Relaxed surfaces of CuI (P63mc)

Miller indices refer to the conventional cell with roughly a = 4.3 Å, c = 7.1 Å. A slab's termination, or an adsorbate's site, needn't be the most stable one. Unless it was free, the lattice is the bulk crystal's, which may come from another functional.

A (11-20) slab (14 Cu and 14 I atoms), relaxed in r2SCAN:
28
Lattice="7.0006 0 0 0 7.3539 0 0 0 27.0173" pbc="T T F"
I 6.064 2.384 7.025
I 2.564 4.97 7.025
Cu 3.74 2.91 7.853
Cu 0.24 4.444 7.853
Cu 6.967 1.344 9.203
Cu 3.466 6.01 9.203
I 2.564 1.174 9.283
I 6.065 6.18 9.283
Cu 3.474 2.449 11.364
I 6.078 2.455 11.39
I 2.578 4.899 11.39
Cu 6.974 4.904 11.364
I 2.588 1.23 13.509
Cu 6.986 1.22 13.509
Cu 3.485 6.134 13.509
I 6.089 6.124 13.509
I 6.078 2.455 15.627
I 2.578 4.899 15.627
Cu 3.474 2.449 15.654
Cu 6.974 4.904 15.654
I 2.564 1.174 17.734
I 6.065 6.18 17.734
Cu 6.967 1.344 17.815
Cu 3.466 6.01 17.815
Cu 3.74 2.91 19.165
Cu 0.24 4.444 19.165
I 6.064 2.384 19.992
I 2.564 4.97 19.992

A (10-10) slab (8 Cu and 8 I atoms), relaxed in r2SCAN:
16
Lattice="4.2458 0 0 0 7.0006 0 0 0 26.5365" pbc="T T F"
I 2.123 2.65 7.016
Cu 2.123 0.343 7.948
Cu 0 3.339 8.324
I 0 6.021 8.36
I 0 2.581 10.816
Cu 0 6.983 10.789
Cu 2.123 3.482 12.041
I 2.123 6.085 12.043
I 2.123 2.585 14.493
Cu 2.123 6.982 14.496
Cu 0 3.483 15.748
I 0 6.081 15.72
I 0 2.521 18.177
Cu 0 6.84 18.213
Cu 2.123 3.844 18.589
I 2.123 6.15 19.52

A (21-30) slab (16 Cu and 16 I atoms), relaxed in r2SCAN:
32
Lattice="7.0006 0 0 0 11.2333 0 0 0 24.4716" pbc="T T F"
I 2.56 8.855 7.069
I 6.066 6.274 7.466
Cu 0.245 8.433 7.974
Cu 3.75 6.946 8.183
I 2.623 1.631 8.435
Cu 3.348 10.431 8.969
I 6.005 10.428 8.961
Cu 0.294 1.355 9.294
Cu 6.961 5.742 9.822
I 2.561 5.575 9.951
Cu 3.457 3.12 10.363
I 6.066 3.271 10.398
I 2.557 9.63 11.323
Cu 6.958 9.647 11.26
Cu 3.461 7.224 11.773
I 6.067 7.236 11.763
I 2.567 2.393 12.709
Cu 6.962 2.405 12.699
I 6.057 11.232 13.149
Cu 3.458 11.215 13.211
I 2.566 6.358 14.073
Cu 6.957 6.508 14.109
I 6.061 4.054 14.521
Cu 3.461 3.886 14.65
Cu 3.794 8.274 15.177
I 2.505 10.434 15.511
Cu 6.848 10.431 15.503
I 6.124 7.998 16.037
Cu 0.25 2.683 16.289
Cu 3.745 1.195 16.498
I 2.566 3.355 17.006
I 6.06 0.774 17.403

A (10-11) slab (10 Cu and 10 I atoms), relaxed in r2SCAN with the first 9 atoms held:
20
Lattice="4.2458 0 0 2.1229 7.9075 0 0 0 30.0137" pbc="T T F"
I 4.246 0.032 11.606
Cu 2.123 0.256 13.108
Cu 4.246 3.925 13.651
I 2.123 2.561 14.319
I 4.246 6.229 14.861
Cu 2.123 6.453 16.363
Cu 2.123 2.215 16.906
I 4.246 0.851 17.574
I 2.123 4.52 18.116
I 2.108 5.798 7.721
Cu 4.231 7.122 8.132
I 2.121 1.706 8.377
Cu 4.244 2.001 9.803
Cu 2.119 5.675 10.275
I 4.239 4.29 11.095
Cu 4.246 4.757 19.546
Cu 4.249 0.433 20.123
Cu 2.129 1.623 20.793
I 4.244 6.955 21.008
I 4.253 2.924 21.445
